Relaxed structures from a DFT study of the asymmetric 51.7° grain boundary (6 -8 5)/(2 0 -1) (Σ25) in fluorite CoSi2

They can include metastable forms and reference structures, such as a clean host or a free molecule. Learned potentials proposed many of the starting structures, and made any amorphous part.

A form of the boundary (123 Co and 246 Si atoms), relaxed in r2SCAN:
369
Lattice="9.9445 0 -0.0035 1.4206 15.8832 -0.0043 -1.1039 -4.5058 29.5583" pbc="T T T"
Si 6.027 11.92 0.009
Co 2.488 7.308 0.074
Si 8.88 2.791 0.251
Si 9.592 10.73 0.346
Si 2.454 1.542 0.387
Co 6.057 6.128 0.371
Si 3.179 9.488 0.436
Co 9.621 4.93 0.611
Si 6.739 8.304 0.736
Si 6.109 0.353 0.796
Co 3.169 3.694 0.763
Si 10.313 7.09 0.923
Si 11.024 15.025 0.923
Si 3.911 5.852 1.1
Si 4.625 13.77 1.137
Co 6.784 2.522 1.169
Co 0.318 1.326 1.334
Co 3.927 0.057 1.427
Si 7.483 4.689 1.462
Si 8.214 12.611 1.495
Si 1.068 3.477 1.691
Si 1.746 11.395 1.654
Si 4.597 2.233 1.797
Si 5.321 10.187 1.88
Co 8.96 14.785 1.921
Co 2.471 13.537 1.98
Si 1.796 -0.186 2.227
Si 8.855 9.044 2.163
Si 8.18 1.069 2.273
Si 2.469 7.801 2.306
Co 6.064 12.318 2.307
Si 6.088 6.584 2.613
Si 6.761 14.497 2.562
Co 3.174 9.946 2.688
Co 9.608 11.179 2.687
Si 9.602 5.38 2.846
Si 3.192 4.172 3.002
Co 6.742 8.776 3.011
Si 10.34 13.302 3.013
Si 3.899 12.1 3.058
Co 10.254 7.559 3.159
Co 3.931 6.304 3.335
Si 6.852 2.928 3.455
Si 7.491 10.893 3.486
Si 3.988 0.496 3.64
Si 0.303 1.794 3.559
Si 1.085 9.665 3.639
Si 4.608 8.486 3.732
Co 7.508 5.121 3.751
Co 4.646 2.683 4.038
Co 1.038 3.963 4.054
Si 1.804 6.15 4.111
Si 8.138 7.327 4.098
Si 2.495 13.994 4.184
Si 8.964 15.192 4.159
Co 1.85 0.279 4.412
Si 5.349 4.836 4.454
Si 6.07 12.732 4.538
Si 2.508 2.411 4.679
Co 6.802 14.889 4.835
Co 8.19 1.48 4.875
Si 8.873 3.715 4.95
Si 3.193 10.412 4.886
Si 9.691 11.506 4.971
Si 5.881 1.227 5.239
Si 6.642 9.172 5.243
Si 9.754 -0.034 5.321
Co 3.845 12.596 5.343
Si 10.11 8.002 5.4
Si 4.625 14.739 5.413
Si 4.022 6.755 5.52
Co 10.468 13.732 5.488
Co 7.53 11.269 5.942
Si 8.241 13.501 5.915
Si 7.518 5.604 5.957
Co 4.471 8.936 6.008
Co 1.302 9.812 6.005
Si 0.926 5.012 6.074
Si 4.35 3.106 6.213
Si 5.215 11.027 6.246
Co 1.892 6.961 6.283
Co 8.097 7.888 6.424
Si 1.802 11.931 6.393
Si 1.701 0.914 6.516
Co 1.939 3.171 6.748
Co 5.308 5.21 6.728
Si 9.476 2.133 6.95
Si 9.192 9.941 6.967
Si 4.982 -0.82 7.101
Si 7.331 0.89 7.103
Si 6.021 7.375 7.107
Co 9.142 4.393 7.317
Si 3.105 5.156 7.263
Si 4.384 13.278 7.349
Co 5.189 1.387 7.6
Co 2.222 13.729 7.615
Si 9.61 6.648 7.69
Co 3.854 7.309 7.782
Si 10.021 14.537 7.876
Si 1.734 8.196 8.153
Si 3.769 9.613 8.156
Si 7.894 12.997 8.195
Si 7.129 5.077 8.325
Si 0.811 0.012 8.442
Si 3.04 1.867 8.375
Si 6.032 11.472 8.352
Si 5.049 3.588 8.464
Co 1.52 10.43 8.483
Co 8.712 0.919 8.784
Co 7.499 7.353 8.873
Co 5.863 13.706 8.864
Co 2.773 3.997 9.12
Si 0.635 4.773 9.247
Si 8.639 3.164 9.331
Si 9.397 11.064 9.333
Si 1.58 12.595 9.394
Si 4.45 0.043 9.45
Si 6.567 1.605 9.464
Si 5.233 7.854 9.505
Si 7.277 9.496 9.477
Si 3.672 14.194 9.489
Si 2.923 6.251 9.554
Co 0.682 7.011 9.807
Co 9.379 13.303 9.816
Co 5.162 10.136 9.928
Co 2.291 0.516 10.099
Co 6.55 3.811 10.101
Si 2.975 10.732 10.436
Si 0.889 9.225 10.474
Si 7.985 -0.366 10.573
Si 0.135 1.208 10.63
Si 5.125 12.362 10.65
Si 7.287 13.993 10.637
Si 4.364 4.384 10.743
Si 6.606 6.057 10.655
Si 2.293 2.66 10.821
Si 8.673 7.602 10.766
Co 0.176 3.469 11.092
Co 8.719 9.869 11.146
Co 5.87 0.317 11.22
Co 4.417 6.627 11.238
Co 2.969 12.914 11.193
Si 10.082 5.696 11.724
Si 2.218 7.273 11.718
Si 8.698 12.089 11.741
Si 10.779 13.614 11.71
Si 4.436 8.879 11.76
Si 6.56 10.463 11.79
Si 1.564 -0.737 11.867
Si 3.732 0.874 11.875
Si 5.847 2.521 11.878
Si 7.996 4.098 11.854
Co 2.289 9.491 12.261
Co 9.377 -0.061 12.391
Co 6.573 12.689 12.378
Co 3.708 3.096 12.512
Co 7.981 6.323 12.474
Si 5.134 -0.98 13.004
Si 7.276 0.607 13.015
Si 9.404 2.189 12.967
Si 1.545 3.76 13.009
Si 3.7 5.347 13.025
Si 5.844 6.962 13.015
Si 7.985 8.586 12.991
Si 10.116 10.143 12.958
Si 2.285 11.689 12.986
Si 4.411 13.275 12.983
Co 1.55 6.008 13.51
Co 5.835 9.201 13.55
Co 10.103 12.372 13.534
Co 2.988 -0.395 13.629
Co 7.304 2.824 13.64
Si 1.578 8.239 14.101
Si 3.68 9.805 14.118
Si 8.684 -1.304 14.204
Si 0.845 0.252 14.204
Si 2.976 1.825 14.244
Si 5.159 3.45 14.243
Si 7.278 5.047 14.237
Si 9.396 6.64 14.228
Si 5.834 11.419 14.157
Si 7.987 13.021 14.164
Co 6.554 -0.645 14.787
Co 0.833 2.482 14.792
Co 5.125 5.685 14.778
Co 9.418 8.888 14.765
Co 3.697 12.015 14.77
Si 0.855 4.731 15.329
Si 2.973 6.323 15.32
Si 5.091 7.921 15.314
Si 7.275 9.545 15.313
Si 2.264 -1.651 15.393
Si 4.416 -0.049 15.4
Si 6.57 1.566 15.439
Si 9.406 11.118 15.352
Si 1.567 12.674 15.353
Si 8.672 3.131 15.456
Co 2.947 8.547 15.917
Co 7.263 11.765 15.928
Co 0.148 -1.002 16.023
Co 4.415 2.169 16.007
Co 8.701 5.362 16.046
Si 4.407 4.409 16.542
Si 6.551 6.024 16.532
Si 8.705 7.611 16.548
Si 2.975 10.763 16.542
Si 5.839 -1.905 16.573
Si 7.966 -0.319 16.57
Si 0.135 1.227 16.599
Si 2.266 2.785 16.566
Si 0.846 9.182 16.59
Si 5.117 12.351 16.553
Co 6.542 8.274 17.045
Co 2.27 5.048 17.083
Co 3.678 -1.318 17.179
Co 0.874 11.432 17.166
Co 7.962 1.879 17.296
Si 2.255 7.272 17.703
Si 4.404 8.849 17.679
Si 6.519 10.496 17.682
Si 8.686 12.108 17.69
Si -0.528 -2.244 17.846
Si 1.553 -0.719 17.815
Si 3.691 0.908 17.767
Si 5.814 2.491 17.797
Si 8.033 4.097 17.839
Si 0.169 5.674 17.833
Co 5.833 4.743 18.318
Co 4.381 11.054 18.337
Co 7.282 -1.544 18.364
Co 1.532 1.502 18.411
Co 10.075 7.901 18.465
Si 7.958 8.71 18.736
Si 1.577 3.768 18.791
Si 5.887 6.986 18.814
Si 2.964 -2.622 18.92
Si 5.126 -0.991 18.907
Si 3.645 5.314 18.902
Si 10.116 10.162 18.927
Si 2.266 11.736 18.983
Si 7.275 0.638 19.121
Si 9.362 2.146 19.082
Co 3.701 7.559 19.456
Co 7.96 10.855 19.457
Co 5.089 1.235 19.629
Co 0.872 -1.932 19.741
Co 9.568 4.36 19.749
Si 7.328 5.119 20.003
Si 6.579 -2.823 20.068
Si 2.974 1.874 20.079
Si 5.018 3.516 20.052
Si 3.684 9.766 20.092
Si 5.801 11.328 20.107
Si 8.671 -1.225 20.162
Si 0.854 0.306 20.224
Si 1.612 8.206 20.226
Si 9.616 6.597 20.31
Co 7.477 7.374 20.436
Co 4.388 -2.336 20.693
Co 2.752 4.018 20.684
Co 1.539 10.451 20.772
Co 8.731 0.941 21.074
Si 5.202 7.783 21.092
Si 9.44 11.359 21.115
Si 4.219 -0.102 21.205
Si 3.122 6.293 21.232
Si 7.211 9.504 21.182
Si 2.357 -1.627 21.361
Si 6.481 1.758 21.4
Si 8.517 3.174 21.404
Si 0.23 -3.166 21.681
Co 6.397 4.061 21.775
Co 8.029 -2.359 21.942
Si 0.641 4.722 21.867
Co 5.062 9.983 21.957
Si 5.866 -1.907 22.208
Co 1.109 6.978 22.24
Si 7.146 6.215 22.294
Si 4.23 3.995 22.45
Si 2.92 10.481 22.454
Si 5.269 12.19 22.456
Si 1.058 1.43 22.589
Si 0.774 9.237 22.607
Co 4.943 6.16 22.829
Co 8.311 8.199 22.808
Si 8.55 10.456 23.04
Co 2.154 3.483 23.133
Si 8.449 -0.561 23.164
Si 5.036 0.343 23.311
Co 8.359 4.409 23.274
Si 5.901 8.265 23.343
Co 5.78 2.434 23.549
Si 9.325 6.359 23.483
Si 2.01 -2.13 23.642
Co 2.721 0.102 23.614
Co 8.948 1.558 23.552
Si 2.733 5.766 23.599
Si 6.229 4.616 24.037
Si 5.626 -3.368 24.144
Co -0.217 -2.361 24.069
Co 6.406 -1.225 24.213
Si 0.14 3.368 24.157
Si 0.496 11.404 24.236
Si 3.609 2.198 24.313
Si 4.37 10.144 24.318
Si 0.56 -0.135 24.586
Si 1.378 7.655 24.607
Co 3.449 -3.518 24.722
Si 7.058 0.959 24.671
Co 2.06 9.89 24.681
Si 7.743 8.959 24.878
Si 4.181 -1.361 25.018
Si 4.901 6.535 25.102
Co 8.401 11.092 25.145
Si 1.287 -3.821 25.397
Si 7.756 -2.624 25.373
Si 8.446 5.221 25.446
Si 2.113 4.043 25.459
Co 9.213 7.408 25.503
Co 5.605 8.688 25.519
Si 5.642 2.885 25.825
Co 2.743 6.249 25.806
Si 9.166 1.705 25.917
Si 6.263 10.874 25.917
Si 9.948 9.576 25.997
Si 2.76 0.478 26.071
Si 3.399 8.443 26.102
Co 6.32 5.067 26.222
Co -0.003 3.811 26.398
Si -0.09 -1.932 26.544
Si 6.352 -0.73 26.499
Co 3.508 2.595 26.546
Si 7.059 7.198 26.554
Si 0.649 5.99 26.711
Co 0.643 0.191 26.87
Co 7.076 1.424 26.869
Si 4.163 4.786 26.944
Si 3.489 -3.127 26.995
Co 4.187 -0.948 27.25
Si 7.782 3.57 27.251
Si 2.07 10.301 27.284
Si 8.455 11.557 27.33
Si 1.396 2.327 27.394
Co 1.291 -3.415 27.636
Co 7.78 -2.167 27.577
Si 4.93 1.184 27.676
Si 5.654 9.138 27.76
Si 8.504 -0.025 27.903
Si 9.183 7.893 27.866
Si 2.037 -1.241 28.062
Si 2.768 6.681 28.095
Co 6.324 11.313 28.13
Co 9.933 10.045 28.223
Si 5.626 -2.399 28.42
Co 3.467 8.848 28.388
Si 6.34 5.519 28.456
Si -0.773 -3.655 28.634
Si -0.062 4.28 28.634
Si 3.512 3.067 28.821
Co 7.082 7.677 28.794
Si 4.142 11.018 28.76
Co 0.63 6.44 28.946
Si 7.072 1.883 29.121
Si 0.659 0.64 29.211
Co 4.193 5.243 29.186
Si 7.797 9.828 29.17
Si 1.371 8.579 29.306
Si 4.224 -0.549 29.547
Co 7.763 4.062 29.482

A form of the boundary (123 Co and 246 Si atoms), relaxed in r2SCAN:
369
Lattice="9.9445 0 -0.0083 1.4206 15.8832 -0.0026 -1.1915 -4.5903 29.5767" pbc="T T T"
Si 6.004 11.923 0.024
Co 2.494 7.305 0.068
Si 8.89 2.794 0.245
Si 2.463 1.543 0.379
Co 6.066 6.128 0.359
Si 9.582 10.732 0.368
Co 9.616 4.941 0.546
Si 3.185 9.476 0.462
Co 3.192 3.692 0.723
Si 6.734 8.305 0.74
Si 6.126 0.348 0.808
Si 10.313 7.089 0.911
Si 11.017 15.024 0.947
Si 3.918 5.845 1.092
Si 4.62 13.77 1.145
Co 6.802 2.509 1.163
Co 0.324 1.314 1.317
Co 3.939 0.052 1.413
Si 7.492 4.685 1.439
Si 8.193 12.605 1.53
Si 1.075 3.477 1.616
Si 1.736 11.4 1.699
Si 4.605 2.236 1.785
Si 5.314 10.179 1.899
Co 8.953 14.768 1.932
Co 2.469 13.545 1.983
Si 1.809 -0.18 2.225
Si 8.845 9.05 2.172
Si 8.191 1.049 2.289
Si 2.477 7.806 2.298
Co 6.036 12.313 2.328
Si 6.102 6.569 2.607
Si 6.747 14.495 2.572
Co 3.169 9.947 2.719
Co 9.594 11.18 2.711
Si 9.586 5.412 2.781
Si 3.188 4.15 2.98
Co 6.743 8.764 3.024
Si 10.343 13.295 3.037
Co 10.256 7.574 3.145
Si 3.876 12.109 3.094
Co 3.94 6.298 3.324
Si 6.847 2.905 3.432
Si 7.473 10.894 3.514
Si 3.965 0.512 3.635
Si 0.307 1.811 3.553
Co 7.532 5.076 3.744
Si 4.612 8.483 3.742
Si 1.07 9.668 3.661
Co 1.034 3.975 3.883
Co 4.646 2.684 4.027
Si 1.811 6.147 4.054
Si 8.145 7.298 4.089
Si 2.499 14.048 4.168
Si 8.983 15.159 4.175
Co 1.845 0.346 4.373
Si 5.37 4.846 4.417
Si 6.016 12.739 4.558
Co 6.769 14.874 4.838
Co 8.196 1.403 4.898
Si 2.443 2.473 4.895
Si 8.916 3.65 4.916
Si 3.156 10.425 4.918
Si 9.689 11.497 5.009
Si 5.905 1.175 5.189
Si 6.661 9.161 5.272
Si 10.116 7.971 5.4
Co 3.771 12.629 5.392
Si -0.05 -0.039 5.459
Si 4.024 6.742 5.509
Co 10.467 13.722 5.485
Si 4.551 14.843 5.488
Si 0.968 4.918 5.922
Co 7.49 11.293 5.949
Si 8.233 13.498 5.914
Si 7.539 5.537 5.958
Co 4.467 8.931 6.007
Co 1.255 9.817 6.016
Si 4.627 3.065 6.149
Si 5.179 11.032 6.245
Co 1.884 6.886 6.271
Co 8.099 7.792 6.404
Si 1.782 11.941 6.556
Co 1.64 1.115 6.675
Co 5.293 5.158 6.717
Si 9.356 1.958 6.949
Si 9.099 9.885 6.94
Si 5.011 -0.89 7.121
Si 7.237 0.731 7.139
Si 6.022 7.34 7.097
Co 9.245 4.254 7.324
Si 3.115 5.188 7.285
Si 4.398 13.297 7.348
Si 1.501 3.242 7.377
Co 2.276 14 7.417
Co 5.085 1.331 7.594
Si 9.601 6.539 7.672
Co 3.855 7.296 7.775
Si 10.007 14.484 7.898
Si 1.708 8.155 8.135
Si 3.748 9.587 8.157
Si 7.87 12.938 8.182
Si 7.144 4.998 8.321
Si 6.003 11.427 8.353
Si 0.779 0.166 8.469
Si 2.985 1.713 8.472
Si 4.98 3.532 8.465
Co 1.512 10.404 8.484
Co 8.589 0.857 8.836
Co 7.487 7.282 8.868
Co 5.844 13.658 8.876
Co 2.768 3.944 9.09
Si 1.577 12.626 9.231
Si 9.384 11.014 9.323
Si 8.582 3.096 9.365
Si 0.612 4.688 9.367
Si 4.397 -0.038 9.521
Si 6.47 1.555 9.482
Si 5.224 7.815 9.503
Si 7.267 9.439 9.467
Si 3.635 14.213 9.46
Si 2.899 6.216 9.554
Co 0.645 6.949 9.798
Co 9.369 13.257 9.787
Co 5.149 10.093 9.928
Co 6.494 3.754 10.096
Co 2.236 0.472 10.191
Si 2.94 10.705 10.403
Si 0.861 9.179 10.457
Si 7.929 -0.426 10.624
Si 6.57 6.004 10.649
Si 5.091 12.323 10.639
Si 7.267 13.942 10.644
Si 0.063 1.164 10.669
Si 2.183 2.658 10.82
Si 4.33 4.352 10.755
Si 8.641 7.563 10.767
Co 8.693 9.828 11.147
Co 2.926 12.885 11.12
Co 0.038 3.413 11.187
Co 4.388 6.595 11.237
Co 5.82 0.267 11.257
Si 2.179 7.233 11.718
Si 8.667 12.048 11.727
Si 10.748 13.56 11.684
Si 10.027 5.652 11.751
Si 4.404 8.847 11.752
Si 6.534 10.422 11.787
Si 1.498 -0.798 11.904
Si 3.684 0.849 11.917
Si 5.786 2.479 11.896
Si 7.893 4.056 11.899
Co 2.255 9.461 12.245
Co 9.319 -0.127 12.427
Co 6.537 12.647 12.374
Co 3.636 3.072 12.514
Co 7.927 6.288 12.479
Si 2.247 11.666 12.945
Si 5.082 -1.028 13.034
Si 9.319 2.128 13.02
Si 1.471 3.717 13.03
Si 3.649 5.321 13.025
Si 5.794 6.924 13.021
Si 7.948 8.551 12.985
Si 10.084 10.109 12.954
Si 4.366 13.236 12.954
Si 7.215 0.558 13.055
Co 1.502 5.974 13.516
Co 5.801 9.164 13.549
Co 10.066 12.34 13.523
Co 2.934 -0.443 13.652
Co 7.215 2.774 13.685
Si 1.541 8.208 14.093
Si 3.646 9.778 14.097
Si 5.792 11.382 14.15
Si 8.623 -1.35 14.236
Si 0.788 0.205 14.237
Si 7.224 5.007 14.249
Si 9.345 6.598 14.238
Si 7.946 12.978 14.161
Si 2.917 1.786 14.256
Si 5.079 3.409 14.26
Co 3.653 11.99 14.745
Co 6.496 -0.7 14.831
Co 0.772 2.435 14.818
Co 5.074 5.645 14.788
Co 9.377 8.855 14.757
Si 0.804 4.692 15.338
Si 2.925 6.283 15.326
Si 5.07 7.881 15.315
Si 7.232 9.504 15.319
Si 9.361 11.086 15.338
Si 1.526 12.64 15.339
Si 2.203 -1.687 15.414
Si 4.357 -0.092 15.426
Si 6.503 1.513 15.478
Si 8.608 3.082 15.483
Co 2.933 8.516 15.89
Co 7.215 11.733 15.923
Co 4.348 2.126 16.026
Co 0.082 -1.05 16.052
Co 8.647 5.317 16.059
Si 8.678 7.573 16.545
Si 2.934 10.733 16.52
Si 5.067 12.319 16.542
Si 5.783 -1.946 16.621
Si 7.902 -0.375 16.63
Si 0.065 1.181 16.622
Si 2.201 2.739 16.59
Si 4.354 4.367 16.554
Si 6.5 5.969 16.551
Si 0.83 9.163 16.555
Co 2.222 5.003 17.097
Co 6.513 8.218 17.062
Co 0.829 11.417 17.148
Co 3.612 -1.356 17.201
Co 7.894 1.829 17.33
Si 2.256 7.234 17.676
Si 4.363 8.812 17.679
Si 6.465 10.442 17.658
Si 8.65 12.088 17.671
Si 1.481 -0.758 17.848
Si 3.615 0.868 17.789
Si 5.745 2.443 17.823
Si 0.121 5.638 17.824
Si -0.599 -2.27 17.891
Si 7.97 4.058 17.858
Co 5.761 4.695 18.338
Co 4.329 11.023 18.318
Co 1.456 1.462 18.429
Co 10.111 7.877 18.389
Co 7.223 -1.594 18.455
Si 1.508 3.727 18.808
Si 5.819 6.938 18.82
Si 7.966 8.632 18.755
Si 2.882 -2.652 18.931
Si 5.058 -1.032 18.936
Si 3.579 5.286 18.927
Si 10.085 10.126 18.906
Si 2.22 11.717 18.951
Si 9.288 2.111 19.118
Si 7.209 0.586 19.173
Co 7.913 10.818 19.384
Co 3.654 7.537 19.479
Co 5 1.197 19.647
Co 0.78 -1.967 19.789
Co 9.504 4.341 19.777
Si 7.25 5.074 20.021
Si 6.514 -2.922 20.115
Si 2.882 1.851 20.108
Si 4.925 3.476 20.072
Si 3.679 9.735 20.094
Si 5.752 11.328 20.055
Si 9.537 6.603 20.209
Si 1.566 8.194 20.211
Si 8.572 -1.336 20.344
Si 0.765 0.277 20.252
Co 7.38 7.347 20.485
Co 4.305 -2.368 20.699
Co 2.662 4.008 20.707
Co 1.56 10.433 20.74
Co 8.637 0.886 21.091
Si 5.168 7.758 21.11
Si 7.164 9.578 21.103
Si 9.37 11.125 21.106
Si 4.145 -0.137 21.223
Si 3.005 6.292 21.254
Si 2.279 -1.648 21.393
Si 6.401 1.703 21.418
Si 8.441 3.136 21.441
Si 0.142 -3.194 21.677
Co 6.294 3.994 21.8
Si 0.548 4.751 21.903
Co 5.064 9.959 21.982
Co 7.873 -2.709 22.158
Si 5.751 -2.007 22.228
Si 8.648 8.049 22.199
Si 7.034 6.102 22.29
Co 0.904 7.036 22.251
Si 2.912 10.56 22.436
Si 4.126 3.95 22.478
Si 5.137 12.181 22.454
Si 1.05 1.405 22.635
Si 0.793 9.332 22.626
Co 4.855 6.133 22.859
Co 8.509 10.176 22.9
Si 8.367 -0.651 23.019
Co 2.05 3.498 23.172
Si 4.969 0.258 23.331
Co 8.265 4.404 23.305
Si 5.522 8.225 23.426
Co 2.659 -0.003 23.626
Co 8.893 1.473 23.559
Co 5.682 2.359 23.568
Si 2.61 5.753 23.617
Si 1.916 -2.207 23.661
Si 9.181 6.372 23.653
Si 5.597 -3.553 24.088
Co -0.318 -2.432 24.09
Si 6.125 4.548 24.066
Si 10.198 11.33 24.116
Co 6.377 -1.338 24.183
Si 0.033 3.319 24.175
Si 3.488 2.129 24.303
Si 4.244 10.115 24.386
Si 0.46 -0.207 24.566
Co 3.38 -3.584 24.738
Si 6.993 0.865 24.657
Si 1.233 7.64 24.659
Si 7.706 8.817 24.68
Co 1.953 9.887 24.677
Si 4.133 -1.448 25.017
Si 4.779 6.445 25.158
Co 8.304 10.944 25.203
Si 1.166 -3.869 25.4
Si 7.65 -2.758 25.407
Si 2.004 3.993 25.486
Si 8.338 5.143 25.521
Co 5.503 8.606 25.549
Co 9.115 7.316 25.692
Si 5.537 2.807 25.834
Co 2.617 6.214 25.831
Si 9.079 1.622 25.914
Si 6.183 10.779 25.941
Si 9.842 9.479 26.023
Si 2.676 0.396 26.061
Si 3.301 8.385 26.143
Co 6.209 4.993 26.251
Co -0.107 3.717 26.43
Si -0.194 -2.005 26.538
Si 6.273 -0.818 26.481
Co 3.406 2.527 26.551
Si 6.961 7.14 26.596
Si 0.563 5.879 26.794
Co 0.555 0.11 26.864
Co 6.98 1.344 26.856
Si 3.401 -3.205 27.003
Si 4.047 4.721 26.969
Co 4.113 -1.023 27.247
Si 7.672 3.485 27.277
Si 1.958 10.241 27.286
Si 1.304 2.24 27.404
Si 8.339 11.47 27.35
Co 1.196 -3.478 27.643
Co 7.679 -2.255 27.592
Si 4.835 1.111 27.677
Si 5.544 9.054 27.79
Si 8.413 -0.11 27.876
Si 1.956 -1.315 28.045
Si 9.074 7.814 27.959
Si 2.657 6.606 28.136
Co 6.209 11.238 28.162
Co 9.824 9.976 28.258
Si 5.529 -2.48 28.43
Co 3.347 8.781 28.412
Si 6.231 5.445 28.483
Si -0.869 -3.734 28.629
Si -0.164 4.202 28.665
Si 3.415 2.985 28.835
Si 4.023 10.943 28.767
Co 6.957 7.598 28.852
Co 0.533 6.349 29.03
Si 6.964 1.814 29.113
Si 0.567 0.559 29.207
Co 4.083 5.163 29.216
Si 7.686 9.747 29.196
Si 1.259 8.496 29.331
Co 7.655 3.985 29.508
Si 4.145 -0.632 29.551
